Relaxed structures: Pm-3m YbHg(111) on F-43m AlSb(111)B

3 cells of YbHg(111) on 4 of AlSb(111)B, with [11-2] along [10-1]; the film is strained by −2.1% and −2.1% in the plane and +1.6% along its normal. The learned potential PET-MAD placed the film on the substrate, for up to three pairs of terminations. DFT then relaxed up to 6 Å on each side of the interface, with the rest of the substrate held and the rest of the film rigid, and the same atoms of each slab alone.

The interface (28 Al, 18 Hg, 28 Sb and 18 Yb atoms), relaxed in r2SCAN+rVV10:
92
Lattice="8.7189 0 0 4.3594 7.5508 0 0 0 50.4" pbc="T T F"
Sb 4.366 0.295 6.972
Al 8.725 2.696 7.014
Sb 2.45 3.615 6.97
Sb 6.287 3.62 6.972
Al 6.704 6.192 7.012
Al 10.739 6.187 7.018
Sb 4.363 7.543 7.105
Al 4.37 0.004 9.658
Al 2.187 3.78 9.656
Al 6.548 3.781 9.657
Al 0.009 0.005 9.813
Sb 2.207 1.273 10.622
Sb 6.532 1.274 10.621
Sb 4.367 5.019 10.621
Sb 8.728 5.04 10.598
Al 2.18 1.258 13.276
Al 6.539 1.258 13.276
Al 4.359 5.034 13.276
Al 8.719 5.034 13.276
Sb 4.359 2.517 14.165
Sb 8.719 2.517 14.165
Sb 6.539 6.292 14.165
Sb 10.899 6.292 14.165
Al 4.359 2.517 16.835
Al 8.719 2.517 16.835
Al 6.539 6.292 16.835
Al 10.899 6.292 16.835
Sb 0 0 17.725
Sb 4.359 0 17.725
Sb 2.18 3.775 17.725
Sb 6.539 3.775 17.725
Al 0 0 20.395
Al 4.359 0 20.395
Al 2.18 3.775 20.395
Al 6.539 3.775 20.395
Sb 2.18 1.258 21.284
Sb 6.539 1.258 21.284
Sb 4.359 5.034 21.284
Sb 8.719 5.034 21.284
Al 2.18 1.258 23.954
Al 6.539 1.258 23.954
Al 4.359 5.034 23.954
Al 8.719 5.034 23.954
Sb 8.723 2.538 24.847
Sb 6.538 6.295 24.796
Sb 4.371 2.51 24.878
Sb 10.887 6.287 24.853
Al 6.536 6.291 27.427
Al 8.813 2.659 27.521
Al 10.817 6.202 27.532
Al 4.418 2.445 27.56
Sb 8.628 0.072 28.238
Sb 2.323 3.754 28.613
Sb 6.589 3.822 28.59
Sb 8.676 7.448 28.631
Yb 6.029 6.451 30.561
Al 8.171 1.049 30.728
Yb 5.027 2.022 30.961
Yb 9.106 4.256 31.021
Hg 1.976 1.686 32.099
Hg 10.865 6.907 32.158
Hg 6.442 4.333 32.621
Yb 3.436 4.352 33.311
Yb 8.012 6.95 33.444
Yb 7.908 1.786 33.509
Hg 9.315 4.341 34.424
Hg 5.022 6.835 34.423
Hg 5.015 1.929 34.471
Yb 2.097 1.847 35.584
Yb 10.807 6.864 35.586
Yb 6.445 4.382 35.679
Hg 7.903 1.843 36.632
Hg 3.544 4.359 36.632
Hg 7.904 6.876 36.632
Yb 4.997 1.843 37.699
Yb 9.357 4.359 37.699
Yb 4.997 6.876 37.699
Hg 2.092 1.845 38.906
Hg 6.451 4.362 38.906
Hg 10.811 6.879 38.906
Yb 7.904 1.843 39.928
Yb 3.544 4.36 39.928
Yb 7.904 6.877 39.928
Hg 4.997 1.843 41.047
Hg 9.356 4.36 41.047
Hg 4.997 6.877 41.047
Yb 2.093 1.844 42.232
Yb 6.452 4.361 42.232
Yb 10.812 6.878 42.232
Hg 7.904 1.841 43.232
Hg 3.544 4.358 43.232
Hg 7.904 6.875 43.232

The strained slab of Pm-3m YbHg(111) alone (18 Hg and 18 Yb atoms), relaxed in r2SCAN+rVV10:
36
Lattice="8.7189 0 0 4.3594 7.5508 0 0 0 25.6" pbc="T T F"
Yb 5.021 1.875 6.915
Yb 9.379 4.39 6.916
Yb 5.022 6.907 6.917
Hg 2.111 1.881 8.002
Hg 6.47 4.397 8.005
Hg 10.829 6.915 8
Yb 7.922 1.883 9.116
Yb 3.56 4.403 9.117
Yb 7.921 6.918 9.116
Hg 5.017 1.882 10.156
Hg 9.375 4.398 10.16
Hg 5.017 6.915 10.162
Yb 2.106 1.891 11.312
Yb 6.464 4.406 11.313
Yb 10.823 6.925 11.312
Hg 7.918 1.889 12.354
Hg 3.559 4.406 12.354
Hg 7.918 6.923 12.354
Yb 5.012 1.889 13.421
Yb 9.371 4.406 13.421
Yb 5.012 6.923 13.421
Hg 2.107 1.892 14.628
Hg 6.466 4.409 14.628
Hg 10.825 6.926 14.628
Yb 7.918 1.89 15.65
Yb 3.559 4.407 15.65
Yb 7.918 6.924 15.65
Hg 5.011 1.89 16.769
Hg 9.371 4.407 16.769
Hg 5.011 6.924 16.769
Yb 2.108 1.891 17.954
Yb 6.467 4.408 17.954
Yb 10.827 6.925 17.954
Hg 7.918 1.887 18.954
Hg 3.559 4.404 18.954
Hg 7.918 6.921 18.954

The interface (28 Al, 18 Hg, 28 Sb and 18 Yb atoms), relaxed in r2SCAN+rVV10:
92
Lattice="8.7189 0 0 4.3594 7.5508 0 0 0 50.4" pbc="T T F"
Sb 4.366 0.295 7.035
Sb 2.45 3.615 7.033
Sb 6.287 3.62 7.035
Al 8.725 2.696 7.077
Al 6.704 6.192 7.074
Al 10.739 6.187 7.081
Sb 4.363 7.543 7.168
Al 4.37 0.004 9.721
Al 2.187 3.78 9.719
Al 6.548 3.781 9.72
Al 0.009 0.005 9.876
Sb 2.207 1.273 10.684
Sb 6.532 1.274 10.684
Sb 4.367 5.019 10.684
Sb 8.728 5.04 10.661
Al 2.18 1.258 13.338
Al 6.539 1.258 13.338
Al 4.359 5.034 13.338
Al 8.719 5.034 13.338
Sb 4.359 2.517 14.228
Sb 8.719 2.517 14.228
Sb 6.539 6.292 14.228
Sb 10.899 6.292 14.228
Al 4.359 2.517 16.898
Al 8.719 2.517 16.898
Al 6.539 6.292 16.898
Al 10.899 6.292 16.898
Sb 0 0 17.788
Sb 4.359 0 17.788
Sb 2.18 3.775 17.788
Sb 6.539 3.775 17.788
Al 0 0 20.457
Al 4.359 0 20.457
Al 2.18 3.775 20.457
Al 6.539 3.775 20.457
Sb 2.18 1.258 21.347
Sb 6.539 1.258 21.347
Sb 4.359 5.034 21.347
Sb 8.719 5.034 21.347
Al 2.18 1.258 24.017
Al 6.539 1.258 24.017
Al 4.359 5.034 24.017
Al 8.719 5.034 24.017
Sb 4.357 2.513 24.882
Sb 8.725 2.517 24.889
Sb 6.539 6.295 24.935
Sb 10.898 6.292 24.915
Al 4.322 2.419 27.539
Al 8.749 2.482 27.543
Al 6.569 6.364 27.625
Al 10.876 6.361 27.588
Sb 6.534 3.76 28.391
Sb 2.193 3.787 28.507
Sb 8.719 0.016 28.585
Sb 8.723 7.537 28.684
Al 5.926 2.658 30.832
Yb 3.866 5.168 30.919
Hg 3.244 2.181 31.047
Yb 9.102 3.049 31.145
Hg 7.585 0.466 31.328
Hg 6.943 5.19 31.371
Yb 9.07 7.309 31.893
Hg 1.57 0.141 32.692
Hg 10.422 4.941 33.24
Hg 6.215 2.498 33.457
Yb 3.164 2.424 34.133
Yb 7.448 5.122 34.258
Yb 11.994 7.407 34.262
Hg 8.986 2.511 35.239
Hg 9.027 7.506 35.242
Hg 4.586 4.927 35.411
Yb 6.079 2.463 36.417
Yb 10.438 4.98 36.417
Yb 6.079 7.497 36.417
Hg 3.173 2.463 37.484
Hg 7.532 4.98 37.484
Hg 11.892 7.497 37.484
Yb 8.987 2.462 38.633
Yb 4.628 4.979 38.633
Yb 8.987 7.496 38.633
Hg 6.081 2.464 39.845
Hg 10.441 4.981 39.845
Hg 6.081 7.498 39.845
Yb 3.173 2.463 40.85
Yb 7.532 4.979 40.85
Yb 11.892 7.496 40.85
Hg 8.986 2.465 41.947
Hg 4.627 4.982 41.947
Hg 8.986 7.499 41.947
Yb 6.08 2.464 43.222
Yb 10.439 4.981 43.222
Yb 6.08 7.498 43.222

The strained slab of Pm-3m YbHg(111) alone (18 Hg and 18 Yb atoms), relaxed in r2SCAN+rVV10:
36
Lattice="8.7189 0 0 4.3594 7.5508 0 0 0 25.6" pbc="T T F"
Hg 3.085 2.598 6.875
Hg 7.713 4.963 6.882
Hg 11.823 7.322 6.882
Yb 4.563 0.064 7.785
Yb 8.914 2.309 7.792
Yb 4.79 4.949 7.792
Hg 10.446 4.962 8.669
Hg 6.087 2.45 9.007
Hg 6.081 7.481 8.995
Yb 3.139 2.512 9.984
Yb 7.614 4.968 9.986
Yb 11.86 7.414 9.986
Hg 8.971 2.413 11.067
Hg 4.671 4.963 11.068
Hg 8.974 7.512 11.058
Yb 6.084 2.448 12.185
Yb 10.443 4.965 12.185
Yb 6.084 7.482 12.185
Hg 3.178 2.448 13.252
Hg 7.537 4.965 13.252
Hg 11.897 7.482 13.252
Yb 8.992 2.447 14.401
Yb 4.633 4.964 14.401
Yb 8.992 7.481 14.401
Hg 6.086 2.449 15.613
Hg 10.446 4.966 15.613
Hg 6.086 7.483 15.613
Yb 3.178 2.448 16.618
Yb 7.537 4.965 16.618
Yb 11.897 7.481 16.618
Hg 8.991 2.45 17.715
Hg 4.632 4.967 17.715
Hg 8.991 7.484 17.715
Yb 6.085 2.449 18.99
Yb 10.444 4.966 18.99
Yb 6.085 7.483 18.99

The interface (28 Al, 18 Hg, 28 Sb and 18 Yb atoms), relaxed in r2SCAN+rVV10:
92
Lattice="8.7189 0 0 4.3594 7.5508 0 0 0 51.2" pbc="T T F"
Sb 10.893 6.286 6.501
Al 10.906 4.044 8.196
Al 8.959 7.416 8.197
Al 12.836 7.406 8.186
Sb 2.177 1.254 8.721
Al 6.551 3.777 9.127
Sb 6.549 1.226 9.417
Sb 4.338 5.048 9.419
Sb 8.759 5.053 9.421
Al 2.179 1.258 11.686
Al 6.539 1.267 12.054
Al 4.367 5.029 12.055
Al 8.71 5.029 12.057
Sb 4.359 2.517 12.836
Sb 8.719 2.517 12.836
Sb 6.539 6.292 12.836
Sb 10.899 6.292 12.836
Al 4.359 2.517 15.506
Al 8.719 2.517 15.506
Al 6.539 6.292 15.506
Al 10.899 6.292 15.506
Sb 0 0 16.395
Sb 4.359 0 16.395
Sb 2.18 3.775 16.395
Sb 6.539 3.775 16.395
Al 0 0 19.065
Al 4.359 0 19.065
Al 2.18 3.775 19.065
Al 6.539 3.775 19.065
Sb 2.18 1.258 19.955
Sb 6.539 1.258 19.955
Sb 4.359 5.034 19.955
Sb 8.719 5.034 19.955
Al 2.18 1.258 22.625
Al 6.539 1.258 22.625
Al 4.359 5.034 22.625
Al 8.719 5.034 22.625
Sb 4.359 2.517 23.514
Sb 8.719 2.517 23.514
Sb 6.539 6.292 23.514
Sb 10.899 6.292 23.514
Al 4.351 2.49 26.146
Al 8.744 2.517 26.196
Al 6.526 6.301 26.182
Al 10.879 6.288 26.242
Sb 6.52 3.761 27.004
Sb 0.002 0.005 27.12
Sb 4.311 0.02 27.128
Sb 2.227 3.741 27.107
Al 6.527 3.675 29.656
Al 0.108 0.046 29.797
Al 4.043 0.194 29.814
Al 2.312 3.505 29.795
Sb 8.815 5.012 30.188
Sb 6.446 1.125 30.578
Sb 4.393 5.021 30.705
Hg 1.927 1.29 31.167
Yb 6.978 6.139 32.257
Yb 4.316 2.481 32.691
Hg 7.599 3.144 32.706
Hg 10.197 4.978 32.782
Yb 12.477 7.389 32.996
Hg 1.334 2.196 34.07
Hg 9.667 7.441 34.492
Hg 5.406 4.882 34.576
Yb 7.017 2.395 35.523
Yb 11.172 4.833 35.565
Yb 6.821 7.473 35.569
Hg 4.038 2.421 36.488
Hg 8.304 4.963 36.647
Hg 12.636 7.39 36.56
Yb 9.791 2.385 37.673
Yb 5.432 4.902 37.673
Yb 9.791 7.419 37.673
Hg 6.885 2.385 38.74
Hg 11.244 4.902 38.74
Hg 6.885 7.419 38.74
Yb 3.981 2.384 39.889
Yb 8.34 4.901 39.889
Yb 12.699 7.418 39.889
Hg 9.794 2.386 41.101
Hg 5.434 4.903 41.101
Hg 9.794 7.42 41.101
Yb 6.885 2.385 42.106
Yb 11.245 4.902 42.106
Yb 6.885 7.419 42.106
Hg 3.98 2.387 43.202
Hg 8.339 4.904 43.202
Hg 12.699 7.421 43.202
Yb 9.792 2.386 44.478
Yb 5.433 4.903 44.478
Yb 9.792 7.42 44.478
